Relaxed structures: P-31m InSiTe3(0001) on P4/nmm Ba2OTe(001)

3 cells of InSiTe3(0001) on 5 of Ba2OTe(001), with [11-20] along [110]; the film is strained by +0.7% and −3.1% in the plane and +1.2% along its normal. The learned potential PET-MAD placed the film on the substrate, for up to three pairs of terminations. DFT then relaxed up to 6 Å on each side of the interface, with the rest of the substrate held and the rest of the film rigid, and the same atoms of each slab alone.

The interface (40 Ba, 24 In, 20 O, 24 Si and 92 Te atoms), relaxed in r2SCAN+rVV10:
200
Lattice="5.0417 5.0417 0 -15.1252 10.0835 0 0 0 60.48" pbc="T T F"
Ba 0.003 2.524 7.52
Ba -10.08 7.565 7.52
Ba -5.038 7.565 7.52
Ba 0.003 7.565 7.52
Ba -10.08 12.607 7.52
Te -7.561 5.045 7.841
Te -2.519 5.045 7.841
Te 2.523 5.045 7.841
Te -12.602 10.087 7.841
Te -7.561 10.087 7.841
O 0.005 2.526 9.9
O -10.079 7.567 9.9
O -5.037 7.567 9.9
O 0.005 7.567 9.9
O -10.079 12.609 9.9
Ba -2.528 2.521 10.801
Ba 2.514 2.521 10.801
Ba -5.048 5.042 10.806
Ba -0.006 5.042 10.806
Ba 5.036 5.042 10.806
Ba -7.57 7.563 10.801
Ba -2.528 7.563 10.801
Ba -10.089 10.083 10.806
Ba -5.048 10.083 10.806
Ba -7.57 12.605 10.801
O -7.563 5.042 11.682
O -2.521 5.042 11.682
O 2.521 5.042 11.682
O -12.604 10.084 11.682
O -7.563 10.084 11.682
Te 0 2.521 13.767
Te -10.084 7.563 13.767
Te -5.042 7.563 13.767
Te 0 7.563 13.767
Te -10.084 12.604 13.767
Ba -7.563 5.042 14.121
Ba -2.521 5.042 14.121
Ba 2.521 5.042 14.121
Ba -12.604 10.084 14.121
Ba -7.563 10.084 14.121
Ba 0 2.521 17.435
Ba -10.084 7.563 17.435
Ba -5.042 7.563 17.435
Ba 0 7.563 17.435
Ba -10.084 12.604 17.435
Te -7.563 5.042 17.789
Te -2.521 5.042 17.789
Te 2.521 5.042 17.789
Te -12.604 10.084 17.789
Te -7.563 10.084 17.789
O 0 2.521 19.874
O -10.084 7.563 19.874
O -5.042 7.563 19.874
O 0 7.563 19.874
O -10.084 12.604 19.874
Ba 0.002 0 20.785
Ba -2.516 2.524 20.782
Ba 2.521 2.525 20.77
Ba -5.028 5.048 20.764
Ba 0.003 5.045 20.766
Ba -7.561 7.57 20.763
Ba -2.517 7.581 20.768
Ba -10.084 10.086 20.769
Ba -5.042 10.09 20.786
Ba -7.564 12.609 20.787
O 2.521 5.041 21.68
O -7.545 5.06 21.676
O -2.51 5.065 21.674
O -12.598 10.094 21.687
O -7.57 10.088 21.681
Te -0.015 2.529 23.699
Te -10.084 7.552 23.704
Te -5.022 7.603 23.695
Te 0.027 7.59 23.694
Te -10.071 12.622 23.724
Ba 2.5 5.035 24.082
Ba -7.524 5.075 24.071
Ba -2.51 5.074 24.068
Ba -12.575 10.12 24.087
Ba -7.587 10.061 24.083
Te 2.217 2.811 27.34
Te -0.515 5.61 27.34
Te -7.243 7.302 27.332
Te -10.043 10.034 27.339
Te -1.657 1.62 27.407
Te -4.519 4.508 27.359
Te -3.309 8.341 27.363
Te -6.204 11.213 27.408
Te -8.903 14.052 27.419
Si -2.218 3.94 28.136
Si -3.88 10.648 28.125
Si -10.611 12.333 28.109
In 0.595 1.123 29.328
In 1.724 5.057 29.299
In -5.028 6.688 29.289
In -1.129 7.84 29.291
In -11.731 8.435 29.326
In -7.792 9.544 29.303
Si -2.237 3.92 30.446
Si -3.897 10.633 30.437
Si -10.604 12.34 30.422
Te 0.078 3.361 31.186
Te 3.943 4.544 31.22
Te -6.644 5.04 31.217
Te -2.786 6.219 31.215
Te 1.096 7.279 31.202
Te -9.494 7.904 31.186
Te -5.574 8.922 31.201
Te -12.293 10.658 31.223
Te -8.312 11.771 31.212
Te -1.584 1.69 34.639
Te 2.262 2.881 34.638
Te -4.461 4.561 34.638
Te -3.264 8.412 34.639
Te -9.987 10.092 34.639
Te -6.141 11.284 34.638
Te -0.463 5.673 34.653
Te -7.185 7.354 34.653
Te -8.866 14.076 34.653
Si -2.159 3.989 35.402
Si -3.84 10.711 35.402
Si -10.562 12.392 35.402
In 0.63 1.18 36.559
In 1.761 5.09 36.56
In -4.962 6.77 36.56
In -1.051 7.902 36.559
In -11.684 8.451 36.56
In -7.773 9.583 36.559
Si -2.178 3.973 37.713
Si -3.859 10.696 37.713
Si -10.581 12.376 37.713
Te 0.124 3.399 38.479
Te 3.975 4.595 38.48
Te -6.598 5.08 38.479
Te -2.748 6.276 38.48
Te 1.178 7.323 38.467
Te -9.47 7.957 38.48
Te -5.545 9.003 38.467
Te -12.267 10.684 38.467
Te -8.279 11.802 38.479
Te -1.584 1.69 41.932
Te 2.262 2.881 41.931
Te -4.461 4.561 41.931
Te -0.463 5.673 41.946
Te -7.185 7.354 41.946
Te -3.264 8.412 41.932
Te -9.987 10.092 41.932
Te -6.141 11.284 41.931
Te -8.866 14.076 41.946
Si -2.159 3.989 42.695
Si -3.84 10.711 42.695
Si -10.562 12.392 42.695
In 0.63 1.18 43.852
In 1.761 5.09 43.853
In -4.962 6.77 43.853
In -1.051 7.902 43.852
In -11.684 8.451 43.853
In -7.773 9.583 43.852
Si -2.178 3.973 45.006
Si -3.859 10.696 45.006
Si -10.581 12.376 45.006
Te 0.124 3.399 45.772
Te 3.975 4.595 45.773
Te -6.598 5.08 45.772
Te -2.748 6.276 45.773
Te 1.178 7.323 45.759
Te -9.47 7.957 45.773
Te -5.545 9.003 45.759
Te -12.267 10.684 45.759
Te -8.279 11.802 45.772
Te -1.584 1.69 49.224
Te 2.262 2.881 49.224
Te -4.461 4.561 49.224
Te -0.463 5.673 49.239
Te -7.185 7.354 49.239
Te -3.264 8.412 49.224
Te -9.987 10.092 49.224
Te -6.141 11.284 49.224
Te -8.866 14.076 49.239
Si -2.16 3.988 49.993
Si -3.841 10.71 49.993
Si -10.563 12.391 49.993
In 0.632 1.189 51.133
In 1.771 5.092 51.138
In -4.951 6.773 51.138
In -1.049 7.912 51.133
In -11.673 8.453 51.138
In -7.771 9.592 51.133
Si -2.166 3.983 52.289
Si -3.847 10.705 52.289
Si -10.569 12.386 52.289
Te 1.18 7.325 53.032
Te -5.542 9.006 53.032
Te -12.265 10.686 53.032
Te 0.136 3.403 53.053
Te 3.982 4.606 53.052
Te -6.586 5.083 53.053
Te -2.74 6.287 53.052
Te -9.462 7.967 53.052
Te -8.267 11.806 53.053

The strained slab of P-31m InSiTe3(0001) alone (24 In, 24 Si and 72 Te atoms), relaxed in r2SCAN+rVV10:
120
Lattice="5.0417 5.0417 0 -15.1252 10.0835 0 0 0 40.32" pbc="T T F"
Te -1.624 1.67 7.348
Te 2.231 2.857 7.349
Te -4.491 4.538 7.349
Te -3.304 8.392 7.349
Te -10.027 10.073 7.348
Te -6.172 11.26 7.349
Te -0.493 5.667 7.355
Te -7.216 7.348 7.355
Te -8.896 14.07 7.355
Si -2.191 3.97 8.11
Si -3.872 10.692 8.11
Si -10.594 12.372 8.11
In 0.602 1.167 9.252
In 1.729 5.083 9.253
In -4.993 6.764 9.253
In -1.078 7.889 9.252
In -11.715 8.444 9.253
In -7.801 9.57 9.252
Si -2.203 3.959 10.418
Si -3.884 10.681 10.418
Si -10.606 12.362 10.418
Te 0.105 3.391 11.163
Te 3.953 4.586 11.164
Te -6.618 5.072 11.163
Te -2.769 6.266 11.164
Te 1.141 7.302 11.167
Te -9.491 7.947 11.164
Te -5.582 8.983 11.167
Te -12.304 10.663 11.167
Te -8.298 11.794 11.163
Te -1.579 1.706 14.536
Te 2.266 2.897 14.536
Te -4.456 4.577 14.536
Te -3.26 8.428 14.536
Te -9.982 10.109 14.536
Te -6.137 11.3 14.536
Te -0.458 5.689 14.55
Te -7.18 7.37 14.55
Te -8.861 14.092 14.55
Si -2.154 4.005 15.3
Si -3.835 10.727 15.3
Si -10.557 12.408 15.3
In 0.634 1.196 16.456
In 1.765 5.106 16.458
In -4.957 6.787 16.458
In -1.046 7.918 16.456
In -11.679 8.467 16.458
In -7.768 9.599 16.456
Si -2.173 3.989 17.61
Si -3.854 10.712 17.61
Si -10.576 12.392 17.61
Te 0.129 3.415 18.376
Te 3.979 4.612 18.377
Te -6.594 5.096 18.376
Te -2.743 6.292 18.377
Te 1.182 7.339 18.364
Te -9.465 7.973 18.377
Te -5.54 9.02 18.364
Te -12.262 10.7 18.364
Te -8.274 11.818 18.376
Te -1.579 1.706 21.829
Te 2.266 2.897 21.828
Te -4.456 4.577 21.828
Te -0.458 5.689 21.843
Te -7.18 7.37 21.843
Te -3.26 8.428 21.829
Te -9.982 10.109 21.829
Te -6.137 11.3 21.828
Te -8.861 14.092 21.843
Si -2.154 4.005 22.592
Si -3.835 10.727 22.592
Si -10.557 12.408 22.592
In 0.634 1.196 23.749
In -1.046 7.918 23.749
In -7.768 9.599 23.749
In 1.765 5.106 23.75
In -4.957 6.787 23.75
In -11.679 8.467 23.75
Si -2.173 3.989 24.903
Si -3.854 10.712 24.903
Si -10.576 12.392 24.903
Te 0.129 3.415 25.669
Te 3.979 4.612 25.67
Te -6.594 5.096 25.669
Te -2.743 6.292 25.67
Te 1.182 7.339 25.657
Te -9.465 7.973 25.67
Te -5.54 9.02 25.657
Te -12.262 10.7 25.657
Te -8.274 11.818 25.669
Te -1.579 1.706 29.122
Te 2.266 2.897 29.121
Te -4.456 4.577 29.121
Te -0.458 5.689 29.136
Te -7.18 7.37 29.136
Te -3.26 8.428 29.122
Te -9.982 10.109 29.122
Te -6.137 11.3 29.121
Te -8.861 14.092 29.136
Si -2.155 4.004 29.89
Si -3.836 10.727 29.89
Si -10.558 12.407 29.89
In 0.637 1.206 31.03
In 1.776 5.108 31.035
In -4.946 6.789 31.035
In -1.044 7.928 31.03
In -11.669 8.47 31.035
In -7.766 9.608 31.03
Si -2.162 3.999 32.187
Si -3.842 10.721 32.187
Si -10.565 12.402 32.187
Te 3.987 4.622 32.949
Te -2.735 6.303 32.949
Te 1.185 7.341 32.929
Te -9.457 7.983 32.949
Te -5.538 9.022 32.929
Te -12.26 10.703 32.929
Te 0.141 3.419 32.95
Te -6.581 5.099 32.95
Te -8.262 11.822 32.95
